Relaxed structures: P21/c La2Si2O7(011) on I4mm BaSrTi2O6(100) [perovskite (110)]

1 cell of La2Si2O7(011) on 2 of BaSrTi2O6(100), with [100] along [010]; the film is strained by +2.9% and +0.4% in the plane and −1.2% along its normal. The learned potential PET-MAD placed the film on the substrate, for up to three pairs of terminations. DFT then relaxed up to 6 Å on each side of the interface, with the rest of the substrate held and the rest of the film rigid, and the same atoms of each slab alone.

The interface (14 Ba, 24 La, 168 O, 24 Si, 14 Sr and 28 Ti atoms), relaxed in r2SCAN+rVV10:
272
Lattice="5.5771 0 0 0 15.8559 0 0 0 53.76" pbc="T T F"
O 1.207 2.054 6.532
O 4.337 5.779 6.531
O 1.207 9.982 6.532
O 4.337 13.707 6.531
Ba 5.574 7.88 7.454
Ba 5.574 15.808 7.454
O 2.77 7.865 7.577
O 2.77 15.793 7.577
Ti 2.512 1.963 7.692
O 2.804 3.895 7.691
Sr 5.548 3.917 7.703
Ti 3.041 5.895 7.7
Ti 2.512 9.891 7.692
O 2.804 11.822 7.691
Sr 5.548 11.845 7.703
Ti 3.041 13.823 7.7
O 4.341 1.905 8.907
O 1.213 5.858 8.886
O 4.341 9.833 8.907
O 1.213 13.786 8.886
O 1.497 1.866 9.181
O 4.062 5.955 9.187
O 1.497 9.794 9.181
O 4.062 13.883 9.187
Ti 5.515 1.982 10.417
O 5.566 3.871 10.413
Ti 0.052 5.98 10.414
O 0.016 7.843 10.425
Sr 2.796 7.917 10.449
Ti 5.515 9.91 10.417
O 5.566 11.799 10.413
Ti 0.052 13.908 10.414
O 0.016 15.771 10.425
Sr 2.796 15.845 10.449
Ba 2.774 3.931 10.458
Ba 2.774 11.859 10.458
O 1.398 1.908 11.819
O 4.179 1.908 11.819
O 1.391 5.872 11.827
O 4.186 5.872 11.827
O 1.398 9.836 11.819
O 4.179 9.836 11.819
O 1.391 13.8 11.827
O 4.186 13.8 11.827
Ti 2.788 1.984 13.217
O 2.788 3.88 13.217
Sr 0 3.954 13.217
Ti 2.788 5.948 13.217
O 2.788 7.844 13.217
Ba 0 7.895 13.217
Ti 2.788 9.912 13.217
O 2.788 11.808 13.217
Sr 0 11.882 13.217
Ti 2.788 13.876 13.217
Ba 0 15.823 13.217
O 2.788 15.772 13.217
O 1.398 1.908 14.615
O 4.179 1.908 14.615
O 1.391 5.872 14.608
O 4.186 5.872 14.608
O 1.398 9.836 14.615
O 4.179 9.836 14.615
O 1.391 13.8 14.608
O 4.186 13.8 14.608
Ti 0 1.984 16.006
O 0 3.88 16.006
Ba 2.788 3.931 16.006
Ti 0 5.948 16.006
O 0 7.844 16.006
Sr 2.788 7.918 16.006
Ti 0 9.912 16.006
O 0 11.808 16.006
Ba 2.788 11.859 16.006
Ti 0 13.876 16.006
O 0 15.772 16.006
Sr 2.788 15.846 16.006
O 1.398 1.908 17.397
O 4.179 1.908 17.397
O 1.391 5.872 17.404
O 4.186 5.872 17.404
O 1.398 9.836 17.397
O 4.179 9.836 17.397
O 1.391 13.8 17.404
O 4.186 13.8 17.404
Ti 2.788 1.984 18.794
O 2.788 3.88 18.794
Sr 0 3.954 18.794
Ti 2.788 5.948 18.794
O 2.788 7.844 18.794
Ba 0 7.895 18.794
Ti 2.788 9.912 18.794
O 2.788 11.808 18.794
Sr 0 11.882 18.794
Ti 2.788 13.876 18.794
Ba 0 15.823 18.794
O 2.788 15.772 18.794
O 4.21 1.938 20.137
O 1.418 5.868 20.143
O 1.332 13.764 20.084
O 4.194 5.891 20.236
O 4.211 9.857 20.155
O 1.434 1.897 20.277
O 1.429 9.83 20.253
O 4.129 13.805 20.261
Sr 2.784 0.033 21.452
Ba 2.801 11.806 21.52
O 5.534 15.777 21.517
Ti 0.031 1.995 21.603
O 0.028 3.861 21.641
Ba 2.798 4.026 21.569
Sr 2.777 7.795 21.553
O 0.024 7.869 21.583
Ti 0.025 9.864 21.567
Ti 5.524 13.952 21.593
Ti 5.555 5.981 21.721
O 5.562 11.76 21.656
O 1.612 13.909 22.628
O 3.981 1.898 22.776
O 1.536 6.013 22.9
O 4.03 9.654 22.864
O 4.367 5.893 23.123
O 1.119 1.849 23.201
O 1.223 9.827 23.16
O 4.463 13.837 23.195
Ti 2.666 13.951 24.043
Ti 2.857 1.931 24.156
O 2.633 3.888 24.283
Ti 2.894 9.857 24.253
Sr 0.062 11.764 24.319
O 2.964 11.849 24.262
O 2.763 15.8 24.343
Sr 5.538 3.818 24.455
Ti 2.437 5.812 24.604
Ba 5.517 7.904 24.645
O 2.705 7.827 24.742
O 1.488 13.568 25.334
Ba 0.001 15.747 25.337
O 4.017 2.043 25.528
O 0.97 5.749 25.463
O 4.072 9.946 25.59
O 1.211 10.485 26.361
La 2.972 12.329 26.839
O 0.698 2.911 26.892
O 3.349 5.131 26.864
O 4.855 13.753 27.156
La 3.883 3.039 27.586
La 3.056 8.779 27.57
Si 0.421 10.64 27.822
O 5.292 0.713 27.899
O 4.417 10.829 27.922
O 1.901 14.337 27.86
O 2.417 1.343 28.1
Si 0.889 1.812 28.058
O 4.6 6.96 28.176
Si 0.496 13.644 28.247
Si 3.338 5.964 28.284
O 1.046 12.075 28.353
O 1.991 6.804 28.517
O 1.035 9.458 28.709
La 3.49 15.428 29.247
O 0.508 2.54 29.52
O 3.479 4.868 29.588
O 3.772 8.807 29.733
O 5.475 14.073 29.67
La 0.424 7.71 30.182
O 3.184 11.22 30.689
O 1.824 0.539 30.804
Si 0.629 1.628 30.893
O 2.829 13.87 30.905
Si 3.375 9.636 31.034
O 4.807 0.823 31.157
Si 3.397 5.207 31.245
O 4.633 6.223 31.614
O 2.018 5.964 31.717
O 2.026 9.03 31.726
Si 3.178 12.498 31.671
La 0.569 14.427 31.835
O 4.66 9.343 31.999
O 1.048 2.526 32.158
O 3.72 3.941 32.241
O 4.556 12.623 32.524
O 1.944 12.407 32.756
La 3.277 1.643 32.937
La 0.457 4.56 33.075
La 3.345 7.59 33.401
La 0.525 10.507 33.541
O 1.859 15.604 33.722
O 4.824 15.388 33.95
O 0.09 8.21 34.231
O 2.752 9.624 34.32
O 4.719 2.807 34.478
La 3.235 13.585 34.645
O 1.784 6.185 34.76
Si 0.623 15.515 34.828
O 1.744 3.149 34.853
O 4.737 5.912 34.854
Si 0.403 6.95 35.185
O 4.553 11.367 35.275
Si 0.376 2.532 35.505
Si 3.175 10.54 35.577
O 1.923 11.572 35.717
O 0.982 14.187 35.665
O 0.584 0.948 35.807
La 3.296 4.444 36.277
O 0.417 7.377 36.748
O 5.49 3.298 36.845
O 3.853 13.72 36.828
O 3.361 9.645 36.921
La 0.477 12.577 37.391
O 3.187 0.215 37.866
O 2.787 2.832 37.998
O 1.846 5.443 37.955
Si 0.598 6.481 38.092
Si 3.394 14.488 38.167
O 4.794 5.656 38.392
Si 3.372 10.071 38.483
Si 3.148 1.509 38.841
O 4.613 11.113 38.814
O 2.024 13.874 38.819
O 1.989 10.834 38.91
La 0.539 3.44 39.029
O 4.63 14.212 39.192
O 1.018 7.395 39.352
O 3.69 8.811 39.434
O 4.526 1.637 39.717
O 1.915 1.421 39.949
La 3.248 6.512 40.13
La 0.427 9.429 40.269
La 3.316 12.46 40.594
La 0.495 15.376 40.735
O 1.829 4.618 40.915
O 4.794 4.401 41.143
O 0.06 13.079 41.424
O 2.723 14.493 41.513
O 4.689 7.676 41.671
La 3.205 2.598 41.838
Si 0.594 4.528 42.021
O 1.715 8.019 42.046
O 4.707 10.781 42.047
O 1.755 11.055 41.954
Si 0.374 11.82 42.38
O 4.492 0.378 42.511
Si 0.358 7.382 42.678
O 1.873 0.612 42.826
O 0.893 3.145 42.775
Si 3.104 15.398 42.792
O 0.572 5.798 43
La 3.313 9.435 43.571
O 0.326 12.26 43.933
O 3.689 2.711 44.13
O 5.486 8.075 44.06
O 3.175 14.525 44.162
La 0.355 1.529 44.479
O 3.199 5.173 44.963
O 1.729 10.329 45.139
O 2.797 7.802 45.236
Si 0.452 11.333 45.277
Si 3.168 3.581 45.376
O 4.783 10.308 45.458
Si 3.151 15.135 45.701
O 4.494 0.21 45.797
O 1.624 3.253 45.83
O 1.69 15.815 45.912
Si 3.191 6.44 45.997
La 0.615 8.423 46.107
O 0.59 12.354 46.517
O 4.207 3.404 46.62
O 4.656 6.491 46.722
O 3.445 14.043 46.853
La 0.156 14.366 47.045
O 1.957 6.247 47.065
La 0.382 4.598 47.225

The strained slab of P21/c La2Si2O7(011) alone (24 La, 84 O and 24 Si atoms), relaxed in r2SCAN+rVV10:
132
Lattice="5.5771 0 0 0 15.8559 0 0 0 34.56" pbc="T T F"
O 1.78 10.469 6.843
La 3.694 2.669 7.085
O 0.388 3.019 7.275
La 3.157 12.329 7.343
O 4.677 10.509 7.534
O 3.203 4.686 7.596
O 4.955 13.65 7.571
La 3.176 8.532 8.032
Si 0.644 10.506 8.029
O 1.999 14.163 8.219
O 4.978 0.957 8.333
O 2.187 1.33 8.278
Si 0.694 1.951 8.45
O 4.583 6.699 8.696
Si 0.554 13.562 8.678
O 0.983 11.943 8.793
Si 3.337 5.667 8.868
O 2.055 6.668 9.024
O 1.052 9.275 8.977
La 3.456 15.568 9.673
O 0.607 2.56 9.986
O 3.909 8.958 10.075
O 5.562 14.143 10.06
O 3.468 4.735 10.207
La 0.481 7.599 10.604
O 3.227 11.247 11.126
O 1.877 0.554 11.279
Si 0.671 1.651 11.335
O 2.865 13.886 11.339
Si 3.438 9.652 11.449
O 4.858 0.812 11.603
Si 3.413 5.205 11.757
O 4.64 6.256 12.106
O 2.087 8.992 12.072
Si 3.195 12.521 12.128
O 2.033 5.97 12.185
La 0.584 14.433 12.303
O 4.675 9.349 12.467
O 1.063 2.532 12.626
O 3.734 3.948 12.709
O 4.571 12.629 12.992
O 1.96 12.413 13.223
La 3.292 1.649 13.405
La 0.472 4.566 13.543
La 3.361 7.596 13.869
La 0.54 10.513 14.009
O 1.874 15.611 14.19
O 4.838 15.394 14.417
O 0.105 8.216 14.699
O 2.767 9.63 14.788
O 4.734 2.813 14.946
La 3.25 13.591 15.113
O 1.799 6.191 15.228
O 1.759 3.156 15.321
O 4.752 5.918 15.322
Si 0.638 15.521 15.296
Si 0.418 6.956 15.653
O 4.568 11.374 15.743
Si 0.391 2.538 15.973
Si 3.19 10.546 16.045
O 0.997 14.193 16.133
O 1.938 11.578 16.185
O 0.599 0.955 16.275
La 3.311 4.45 16.745
O 0.432 7.383 17.216
O 5.505 3.304 17.313
O 3.868 13.726 17.296
O 3.376 9.651 17.389
La 0.492 12.583 17.859
O 3.202 0.221 18.334
O 1.861 5.449 18.423
O 2.802 2.838 18.466
Si 0.613 6.487 18.56
Si 3.409 14.494 18.635
O 4.809 5.662 18.86
Si 3.386 10.078 18.951
Si 3.163 1.515 19.309
O 4.628 11.119 19.282
O 2.039 13.88 19.287
O 2.004 10.84 19.378
La 0.554 3.446 19.497
O 4.645 14.218 19.66
O 1.033 7.401 19.82
O 3.705 8.817 19.902
O 4.541 1.643 20.185
O 1.93 1.427 20.417
La 3.263 6.518 20.598
La 0.442 9.435 20.737
La 3.331 12.466 21.062
La 0.51 15.382 21.203
O 1.844 4.624 21.383
O 4.809 4.407 21.611
O 0.075 13.085 21.892
O 2.737 14.499 21.981
O 4.705 7.683 22.139
La 3.22 2.604 22.306
O 1.77 11.061 22.421
Si 0.609 4.534 22.489
O 1.73 8.025 22.514
O 4.722 10.787 22.515
Si 0.389 11.826 22.848
O 4.507 0.384 22.979
Si 0.373 7.388 23.146
O 0.908 3.151 23.243
O 1.888 0.618 23.294
Si 3.119 15.404 23.26
O 0.587 5.805 23.468
La 3.328 9.441 24.039
O 0.341 12.266 24.401
O 5.501 8.081 24.528
O 3.704 2.717 24.598
O 3.19 14.531 24.63
La 0.37 1.535 24.947
O 3.214 5.179 25.43
O 1.744 10.335 25.607
O 2.812 7.808 25.703
Si 0.467 11.339 25.745
Si 3.183 3.587 25.844
O 4.798 10.314 25.925
Si 3.166 15.141 26.169
O 4.509 0.216 26.265
O 1.639 3.259 26.298
O 1.705 15.821 26.38
Si 3.206 6.446 26.465
La 0.63 8.429 26.575
O 0.605 12.36 26.985
O 4.222 3.41 27.088
O 4.671 6.497 27.19
O 3.46 14.049 27.32
O 1.972 6.253 27.533
La 0.171 14.373 27.513
La 0.397 4.604 27.693
